Trigonal TiGaH6 from first principles

TiGaH6 was built from TiGaF6 (R-3; itself a constructed crystal) by replacing F by H.

Our DFT code relaxed the cell in PBEsol, with our DFT code's soft PAW datasets, plane waves to 420 eV, Gaussian smearing of 0.1 eV. A copy was also relaxed with the hybrid HSE06 (our DFT code) and the machine-learned potential SevenNet-0.

Computing times, on virtual CPUs of a shared AMD EPYC server
Method | k-points | One run
PBEsol (our DFT code) | 9×9×9 | 18 s on 1 CPU
r2SCAN (our DFT code) | 9×9×9 | 8 s on 1 CPU
HSE06 (our DFT code) | 7×7×7 | 21 s on 2 CPUs
HSE06 (VASP) | 8×8×8 | not given
SevenNet-0 | n/a | under 1 s on 1 CPU
PBEsol+DMFT (w2dynamics) | 10×10×10 | not given
One run is the wall time to compute the 8-atom cell from scratch, at fixed geometry with those k-points, plus any analysis of its bands, orbitals and charges, which differs between methods. HSE06 (VASP) takes its exact exchange from every second k-point along each axis. DMFT's k-points and times are for primitive cells, which can have fewer atoms, and one run covers its bands and all the iterations of its loop.

An atom moved by 0.8 Å as the cell relaxed, so its bonds may not be those that it was built with. The cell's proportions changed by 34% as it relaxed. A machine-learned potential finds that this structure, once disturbed, distorts and gains at least 239 meV per atom. PBEsol: This metal's phonons change too much with the k-mesh or smearing to give. HSE06 tends to make a metal's bands too wide and its moments too large, so a GGA is often nearer to measurement. The density of states is a broadened average over interpolated bands, and can be 20% or more from the value at the Fermi level itself.

Trigonal, R-3m (No. 166, hexagonal axes), with a = 3.680 Å, c = 12.937 Å
H 18h (0.3748, 0.1874, 0.1025)
Ti 3b (0, 0, 1/2)
Ga 3a (0, 0, 0)

Formation energy (eV/atom): PBEsol gives 0.148, HSE06 gives 0.282, SevenNet-0 gives 0.176
Volume per atom (Å³): PBEsol gives 6.32, HSE06 gives 6.38, SevenNet-0 gives 5.86
Bulk modulus (GPa): PBEsol gives 110, HSE06 gives 113
Density of states at E_F (states/eV per atom): PBEsol gives 0.17
Shear modulus (GPa): PBEsol gives 61, HSE06 gives 70
Debye temperature from elasticity (K): PBEsol gives 692, HSE06 gives 742

It has no band gap in PBEsol, and the states at the Fermi level are mainly Ti d. It has none in HSE06 either. Local-orbital LDA in the program CP2K disagrees on the formation energy, giving 0.007 eV/atom. Dynamical mean-field theory (PBEsol+DMFT in w2dynamics; U = 4.6 eV and J = 0.57 eV on Ti d) describes the paramagnet at 600 K. Such results depend on U and J. The paramagnet is a Fermi liquid. It has a mass enhancement of 1.2 and no large unscreened d moment.

At 0 K, PBEsol finds it unstable, with imaginary vibration at the zone centre (down to 314i cm⁻¹). In PBEsol it is unstable against its elements.